Relaxed crystal structures

NaHgIn4 (Cmmm), relaxed in r2SCAN:
{"group": "Cmmm", "cell": {"a": 4.673, "b": 14.783, "c": 4.419}, "sites": [["Na", "2a", 0, 0, 0], ["Hg", "2c", 0.5, 0, 0.5], ["In", "4i", 0, 0.3345, 0], ["In", "4j", 0, 0.1709, 0.5]]}

CePdIn4 (Cmcm), relaxed in r2SCAN:
{"group": "Cmcm", "cell": {"a": 4.568, "b": 17.077, "c": 7.319}, "sites": [["Ce", "4c", 0, 0.3826, 0.25], ["Pd", "4c", 0, 0.724, 0.25], ["In", "4a", 0, 0, 0], ["In", "4c", 0, 0.5695, 0.25], ["In", "8f", 0, 0.184, 0.0476]]}
